Relaxed structures: Fm-3m Mg2Si(110) on F-43m BN(110)

1 cell of Mg2Si(110) on 3 of BN(110), with [1-10] along [1-1-2]; the film is strained by −1.1% and −1.1% in the plane and +0.6% along its normal. The learned potential PET-MAD placed the film on the substrate, for up to three pairs of terminations. DFT then relaxed up to 6 Å on each side of the interface, with the rest of the substrate held and the rest of the film rigid, and the same atoms of each slab alone.

The interface (33 B, 20 Mg, 33 N and 10 Si atoms), relaxed in r2SCAN+rVV10:
96
Lattice="2.5531 3.6106 0 -5.1061 3.6106 0 0 0 48" pbc="T T F"
N -3.83 2.765 6.564
N -1.277 2.765 6.564
N 1.276 2.765 6.564
B -2.554 3.421 6.783
B 0 3.421 6.783
B -2.554 7.031 6.783
N 0 0.923 7.804
B -1.277 1.801 7.787
N -2.553 4.534 7.804
N 0 4.534 7.804
B -3.83 5.412 7.787
B -1.277 5.412 7.787
N -1.277 2.706 9.112
N 1.276 2.706 9.112
B -2.553 3.607 9.128
B 0 3.607 9.128
N -1.277 6.317 9.112
B -2.553 7.217 9.128
N 0 0.903 10.38
B -1.276 1.805 10.38
B 1.277 1.805 10.38
N -2.553 4.513 10.38
N 0 4.513 10.38
B -1.276 5.416 10.38
B 0 0 11.657
N -3.83 2.708 11.657
N -1.276 2.708 11.657
N 1.276 2.708 11.657
B -2.553 3.611 11.657
B 0 3.611 11.657
N 0 0.903 12.933
B -1.276 1.805 12.933
B 1.277 1.805 12.933
N -2.553 4.513 12.933
N 0 4.513 12.933
B -1.276 5.416 12.933
B 0 0 14.21
N -3.83 2.708 14.21
N -1.276 2.708 14.21
N 1.276 2.708 14.21
B -2.553 3.611 14.21
B 0 3.611 14.21
N 0 0.903 15.486
B -1.276 1.805 15.486
B 1.277 1.805 15.486
N -2.553 4.513 15.486
N 0 4.513 15.486
B -1.276 5.416 15.486
N 1.268 2.699 16.747
B -2.544 3.599 16.732
N -1.267 2.709 16.767
B 0.006 3.617 16.775
B 2.538 3.602 16.759
N -1.276 6.316 16.764
N -2.552 4.528 18.026
B -3.848 5.383 18.027
N -0.027 0.899 18.07
B -1.281 1.814 18.087
N 0.018 4.537 18.082
B -1.264 5.403 18.079
B -2.567 3.452 19.044
B -2.583 7.053 19.196
N 1.284 2.615 19.255
N -3.829 2.778 19.331
N -1.292 2.832 19.324
B 0.06 3.561 19.338
Mg 0.995 1.596 21.16
Si 0.945 4.25 21.316
Mg -1.478 3.181 21.426
Mg 2.189 3.306 23.442
Si -2.893 4.238 23.42
Mg -0.334 5.158 23.506
Mg 0.951 1.528 25.69
Mg -1.594 3.327 25.697
Si 0.959 4.232 25.717
Mg 2.227 3.334 27.941
Si -2.877 4.233 27.941
Mg -0.319 5.133 27.941
Mg 0.958 1.523 30.189
Mg -1.602 3.334 30.189
Si 0.952 4.233 30.189
Mg 2.227 3.334 32.437
Si -2.877 4.233 32.438
Mg -0.319 5.133 32.437
Mg 0.958 1.523 34.685
Mg -1.602 3.334 34.685
Si 0.952 4.233 34.686
Mg 2.227 3.334 36.934
Si -2.877 4.233 36.934
Mg -0.319 5.133 36.933
Mg 0.978 1.507 39.197
Mg -1.624 3.348 39.197
Si 0.954 4.233 39.212
Mg -0.417 5.196 41.332
Mg -2.786 6.876 41.332
Si -2.882 4.229 41.453

The strained slab of Fm-3m Mg2Si(110) alone (20 Mg and 10 Si atoms), relaxed in r2SCAN+rVV10:
30
Lattice="2.5531 3.6106 0 -5.1061 3.6106 0 0 0 33.6" pbc="T T F"
Si 0.89 4.275 6.65
Mg 0.796 1.634 6.766
Mg -1.569 3.306 6.766
Mg 2.141 3.391 8.917
Si -2.939 4.275 8.882
Mg -0.361 5.16 8.917
Mg 0.886 1.571 11.171
Mg -1.66 3.371 11.171
Si 0.89 4.276 11.192
Mg 2.163 3.377 13.416
Si -2.941 4.277 13.416
Mg -0.383 5.177 13.415
Mg 0.894 1.566 15.663
Mg -1.666 3.377 15.664
Si 0.889 4.277 15.664
Mg 2.163 3.377 17.912
Si -2.941 4.277 17.912
Mg -0.383 5.177 17.911
Mg 0.894 1.566 20.16
Mg -1.666 3.377 20.16
Si 0.889 4.277 20.16
Mg 2.163 3.377 22.408
Si -2.941 4.277 22.408
Mg -0.383 5.177 22.407
Mg 0.914 1.55 24.672
Mg -1.688 3.391 24.672
Si 0.89 4.277 24.686
Mg 2.256 3.309 26.807
Mg -0.481 5.24 26.806
Si -2.945 4.273 26.928
